Computed properties of Sr3TaN3 (Cmcm)

Sr3TaN3 was built from Ca3TaN3 (Cmcm; itself a constructed crystal) by replacing Ca by Sr.

How was it computed?
We optimised the atoms and lattice with plane-wave r2SCAN in our DFT code, keeping the symmetry. We then ran the hybrid HSE06 (VASP) on the result. For comparison we relaxed it with PBEsol (our DFT code) and the machine-learned potential MACE-MPA-0.

Computing times, on virtual CPUs of a shared AMD EPYC server
Method | k-points | One run
r2SCAN (our DFT code) | 4×4×5 | 71 s on 1 CPU
PBEsol (our DFT code) | 4×4×5 | 35 s on 1 CPU
mBJ (VASP) | 4×4×5 | not given
HSE06 (VASP) | 2×2×3 | not given
HSE12s (VASP) | 2×2×3 | not given
MACE-MPA-0 | n/a | under 1 s on 1 CPU
One run is the wall time to compute the 14-atom cell from scratch, at fixed geometry with those k-points, plus any analysis of its bands, orbitals and charges, which differs between methods.

Where are the atoms?
Orthorhombic, Cmcm (No. 63), with a = 9.122 Å, b = 11.166 Å, c = 5.523 Å
N 4c (0, 0.1295, 1/4), 8g (0.193, 0.3782, 1/4)
Sr 4c (0, 0.1080, 3/4), 8g (0.288, 0.1126, 1/4)
Ta 4c (0, 0.3039, 1/4)

Ta has 3 N at 1.95 Å.

What does the calculation predict?
Property | Method and value
Band gap (eV) | r2SCAN gives 1.27, HSE06 gives 1.69, PBEsol gives 0.82
Formation energy (eV/atom) | r2SCAN gives −1.108, PBEsol gives −0.993, MACE-MPA-0 gives −0.927
Volume per atom (Å³) | r2SCAN gives 20.09, PBEsol gives 19.59, MACE-MPA-0 gives 19.79
Mean static permittivity | r2SCAN gives 17.2
Bulk modulus (GPa) | PBEsol gives 74, MACE-MPA-0 gives 67
Harmonic-mean electron mass (m_e) | r2SCAN gives 0.780, PBEsol gives 0.734
Long-wavelength refractive index | r2SCAN gives 2.55
Shear modulus (GPa) | PBEsol gives 38, MACE-MPA-0 gives 33

In r2SCAN the gap is indirect; the valence edge is mainly Ta d and Ta s; the conduction edge is mainly Sr d and Ta d.

What is known of its stability?
At 0 K, r2SCAN finds no imaginary vibration at the zone centre.